Relaxed structures from a DFT study of atomic I adsorbed on Ni/Si-terminated NiSi(010) (axes b < a < c)

They can include metastable forms and reference structures, such as a clean host or a free molecule. Learned potentials proposed many of the starting structures, and made any amorphous part.

A slab (INi40Si40), relaxed in rev-vdW-DF2 with the first 32 atoms held:
81
Lattice="11.2008 0 0 -5.6004 10.3126 0 0 0 22.5" pbc="T T F"
Ni 1.742 0.04 6
Ni 7.342 0.04 6
Si -0.473 0.931 6
Si 5.128 0.931 6
Ni 1.058 2.618 6
Ni 6.659 2.618 6
Si 3.273 3.509 6
Si 8.873 3.509 6
Ni 1.742 5.196 6
Ni 7.343 5.196 6
Si -0.473 6.087 6
Si 5.128 6.087 6
Ni 1.058 7.774 6
Ni 6.659 7.774 6
Si -2.328 8.666 6
Si 3.273 8.666 6
Si 2.328 1.647 7.682
Si 7.928 1.647 7.682
Ni -1.058 2.538 7.682
Ni 4.542 2.538 7.682
Si 0.473 4.225 7.682
Si 6.073 4.225 7.682
Ni -1.742 5.117 7.682
Ni 3.858 5.117 7.682
Si -3.273 6.803 7.682
Si 2.328 6.803 7.682
Ni -1.058 7.695 7.682
Ni 4.542 7.695 7.682
Si 0.473 9.382 7.682
Si 6.073 9.382 7.682
Ni -1.742 10.273 7.682
Ni 3.858 10.273 7.682
Si -0.461 0.926 9.343
Ni 1.053 2.629 9.347
Si 3.251 3.515 9.347
Si 8.868 3.522 9.344
Si 5.132 6.097 9.34
Ni 1.048 7.786 9.347
Ni 6.655 7.78 9.329
Si -2.341 8.681 9.34
Si 3.261 8.673 9.344
Ni 1.742 0.06 9.382
Ni 7.351 0.051 9.357
Si 5.139 0.944 9.354
Ni 6.667 2.634 9.398
Ni 1.737 5.205 9.364
Ni 7.35 5.204 9.372
Si -0.468 6.075 9.362
Ni -1.062 2.528 10.998
Ni 4.507 2.554 11.023
Si 6.02 4.257 11.027
Ni 3.853 5.142 11.004
Si -3.258 6.805 11.031
Si 2.319 6.818 11.032
Ni -1.072 7.705 10.994
Ni 4.51 7.691 11.02
Si 6.092 9.302 11.018
Si 0.455 9.382 11.025
Ni -1.73 10.289 11.025
Ni 3.885 10.262 11.042
Si 7.965 1.625 11.056
Si 2.32 1.685 11.082
Si 0.479 4.198 11.06
Ni -1.71 5.114 11.079
Ni 1.782 0.027 12.535
Si -0.292 0.866 12.548
Ni 6.642 2.666 12.517
Ni 7.331 0.061 12.573
Si 8.761 3.525 12.642
Ni 7.3 5.248 12.56
Ni 1.743 5.258 12.573
Ni 1.055 7.832 12.584
Ni 6.672 7.78 12.598
Si 5.208 0.916 12.652
Ni 1.063 2.682 12.708
Si 3.223 3.541 12.68
Si -0.397 6.123 12.659
Si 5.161 6.069 12.7
Si -2.374 8.599 12.687
Si 3.195 8.634 12.683
I -0.821 2.979 14.732

A slab (INi40Si40), relaxed in rev-vdW-DF2 with the first 32 atoms held:
81
Lattice="11.2008 0 0 -5.6004 10.3126 0 0 0 22.5" pbc="T T F"
Ni 1.742 0.04 6
Ni 7.342 0.04 6
Si -0.473 0.931 6
Si 5.128 0.931 6
Ni 1.058 2.618 6
Ni 6.659 2.618 6
Si 3.273 3.509 6
Si 8.873 3.509 6
Ni 1.742 5.196 6
Ni 7.343 5.196 6
Si -0.473 6.087 6
Si 5.128 6.087 6
Ni 1.058 7.774 6
Ni 6.659 7.774 6
Si -2.328 8.666 6
Si 3.273 8.666 6
Si 2.328 1.647 7.682
Si 7.928 1.647 7.682
Ni -1.058 2.538 7.682
Ni 4.542 2.538 7.682
Si 0.473 4.225 7.682
Si 6.073 4.225 7.682
Ni -1.742 5.117 7.682
Ni 3.858 5.117 7.682
Si -3.273 6.803 7.682
Si 2.328 6.803 7.682
Ni -1.058 7.695 7.682
Ni 4.542 7.695 7.682
Si 0.473 9.382 7.682
Si 6.073 9.382 7.682
Ni -1.742 10.273 7.682
Ni 3.858 10.273 7.682
Si 5.158 0.948 9.332
Ni 1.049 2.63 9.347
Si 3.248 3.504 9.326
Ni 1.734 5.206 9.338
Ni 7.354 5.21 9.345
Si 5.158 6.106 9.328
Ni 6.662 7.792 9.348
Ni 1.746 0.038 9.378
Ni 7.351 0.045 9.364
Si -0.463 0.935 9.353
Ni 6.673 2.644 9.375
Si 8.875 3.526 9.355
Si -0.477 6.103 9.359
Ni 1.056 7.787 9.366
Si -2.333 8.652 9.364
Si 3.282 8.678 9.362
Ni 3.863 5.116 10.928
Si 7.94 1.634 11.05
Si 2.341 1.676 11.025
Ni -1.069 2.553 11.029
Ni 4.533 2.562 11.006
Si 0.488 4.215 11.04
Si 2.348 6.797 11.02
Ni 4.549 7.694 11.036
Si 0.449 9.37 11.044
Ni -1.726 10.309 10.979
Ni 3.894 10.286 11.046
Si 6.079 4.264 11.061
Ni -1.726 5.121 11.051
Si -3.315 6.765 11.069
Ni -1.097 7.682 11.085
Si 6.087 9.348 11.079
Ni 1.757 0.105 12.568
Ni 7.328 0.066 12.575
Ni 1.096 2.671 12.595
Ni 6.642 2.653 12.568
Si 8.761 3.494 12.646
Ni 1.797 5.225 12.575
Si -0.331 6.055 12.645
Ni 1.085 7.803 12.563
Si -2.43 8.702 12.616
Si -0.375 0.946 12.669
Si 5.191 0.919 12.652
Si 3.251 3.489 12.687
Ni 7.271 5.233 12.74
Si 5.07 6.019 12.661
Ni 6.618 7.769 12.691
Si 3.196 8.649 12.657
I -3.385 6.76 14.826

A slab (INi40Si40), relaxed in rev-vdW-DF2 with the first 32 atoms held:
81
Lattice="11.2008 0 0 -5.6004 10.3126 0 0 0 22.5" pbc="T T F"
Ni 1.742 0.04 6
Ni 7.342 0.04 6
Si -0.473 0.931 6
Si 5.128 0.931 6
Ni 1.058 2.618 6
Ni 6.659 2.618 6
Si 3.273 3.509 6
Si 8.873 3.509 6
Ni 1.742 5.196 6
Ni 7.343 5.196 6
Si -0.473 6.087 6
Si 5.128 6.087 6
Ni 1.058 7.774 6
Ni 6.659 7.774 6
Si -2.328 8.666 6
Si 3.273 8.666 6
Si 2.328 1.647 7.682
Si 7.928 1.647 7.682
Ni -1.058 2.538 7.682
Ni 4.542 2.538 7.682
Si 0.473 4.225 7.682
Si 6.073 4.225 7.682
Ni -1.742 5.117 7.682
Ni 3.858 5.117 7.682
Si -3.273 6.803 7.682
Si 2.328 6.803 7.682
Ni -1.058 7.695 7.682
Ni 4.542 7.695 7.682
Si 0.473 9.382 7.682
Si 6.073 9.382 7.682
Ni -1.742 10.273 7.682
Ni 3.858 10.273 7.682
Ni 7.335 0.05 9.339
Ni 1.753 0.054 9.345
Si -0.442 0.949 9.328
Ni 1.062 2.635 9.347
Si 5.158 6.105 9.332
Ni 1.049 7.786 9.346
Si 3.248 8.66 9.327
Si 5.123 0.946 9.36
Ni 6.656 2.631 9.367
Si 3.268 3.495 9.365
Si 8.882 3.521 9.362
Ni 1.747 5.195 9.378
Ni 7.351 5.201 9.364
Si -0.463 6.091 9.352
Ni 6.673 7.801 9.375
Si -2.325 8.682 9.354
Ni 3.863 10.271 10.929
Si 7.949 1.64 11.02
Ni -1.052 2.537 11.037
Si 6.047 4.214 11.044
Ni -1.706 5.128 11.045
Ni 3.874 5.154 10.979
Si -3.259 6.79 11.049
Si 2.34 6.833 11.026
Ni -1.07 7.708 11.029
Ni 4.532 7.717 11.008
Si 0.486 9.372 11.04
Si 2.286 1.61 11.069
Ni 4.502 2.526 11.088
Si 0.486 4.191 11.079
Si 6.078 9.418 11.061
Ni -1.727 10.277 11.052
Ni 7.395 0.068 12.574
Si 5.268 0.898 12.646
Ni 6.685 2.646 12.562
Si 3.169 3.548 12.618
Ni 7.328 5.222 12.574
Ni 1.755 5.263 12.567
Ni 1.095 7.827 12.595
Ni 6.643 7.808 12.567
Si -2.438 8.649 12.647
Ni 1.672 0.075 12.738
Si 10.672 0.863 12.66
Ni 1.018 2.613 12.694
Si 8.796 3.493 12.658
Si -0.377 6.101 12.67
Si 5.192 6.075 12.652
Si 3.25 8.646 12.687
I 2.202 1.592 14.831

A slab (INi40Si40), relaxed in rev-vdW-DF2 with the first 32 atoms held:
81
Lattice="11.2008 0 0 -5.6004 10.3126 0 0 0 22.5" pbc="T T F"
Ni 1.742 0.04 6
Ni 7.342 0.04 6
Si -0.473 0.931 6
Si 5.128 0.931 6
Ni 1.058 2.618 6
Ni 6.659 2.618 6
Si 3.273 3.509 6
Si 8.873 3.509 6
Ni 1.742 5.196 6
Ni 7.343 5.196 6
Si -0.473 6.087 6
Si 5.128 6.087 6
Ni 1.058 7.774 6
Ni 6.659 7.774 6
Si -2.328 8.666 6
Si 3.273 8.666 6
Si 2.328 1.647 7.682
Si 7.928 1.647 7.682
Ni -1.058 2.538 7.682
Ni 4.542 2.538 7.682
Si 0.473 4.225 7.682
Si 6.073 4.225 7.682
Ni -1.742 5.117 7.682
Ni 3.858 5.117 7.682
Si -3.273 6.803 7.682
Si 2.328 6.803 7.682
Ni -1.058 7.695 7.682
Ni 4.542 7.695 7.682
Si 0.473 9.382 7.682
Si 6.073 9.382 7.682
Ni -1.742 10.273 7.682
Ni 3.858 10.273 7.682
Ni 7.356 0.046 9.349
Si 5.157 0.926 9.323
Ni 1.05 2.636 9.343
Ni 6.669 2.631 9.341
Si 3.247 3.528 9.329
Ni 1.743 5.211 9.348
Si -2.357 8.683 9.329
Ni 1.731 0.063 9.373
Si -0.472 0.948 9.353
Si 8.878 3.522 9.358
Ni 7.346 5.206 9.367
Si -0.461 6.073 9.36
Si 5.119 6.101 9.363
Ni 1.06 7.777 9.38
Ni 6.652 7.783 9.363
Si 3.269 8.668 9.356
Ni 4.538 2.536 10.929
Si 7.916 1.637 11.043
Ni -1.071 2.538 11.05
Si 6.05 4.221 11.02
Ni 3.851 5.12 11.045
Si -3.244 6.797 11.04
Ni -1.069 7.726 10.969
Si 0.456 9.411 11.024
Si 6.062 9.364 11.046
Ni -1.732 10.3 10.999
Ni 3.873 10.288 11.034
Si 2.32 1.687 11.06
Si 0.515 4.184 11.067
Ni -1.701 5.106 11.078
Si 2.309 6.766 11.087
Ni 4.507 7.702 11.051
Ni 1.763 0.068 12.564
Ni 7.301 0.089 12.594
Si -0.353 0.917 12.641
Ni 6.604 2.65 12.57
Si 8.733 3.478 12.646
Ni 7.32 5.228 12.555
Si -0.383 6.125 12.616
Ni 1.032 7.841 12.569
Ni 6.681 7.802 12.576
Si 5.146 0.918 12.679
Ni 1.131 2.654 12.743
Si 3.33 3.438 12.665
Ni 1.771 5.182 12.695
Si 5.208 6.075 12.665
Si -2.382 8.649 12.653
Si 3.166 8.675 12.665
I 0.582 4.168 14.831
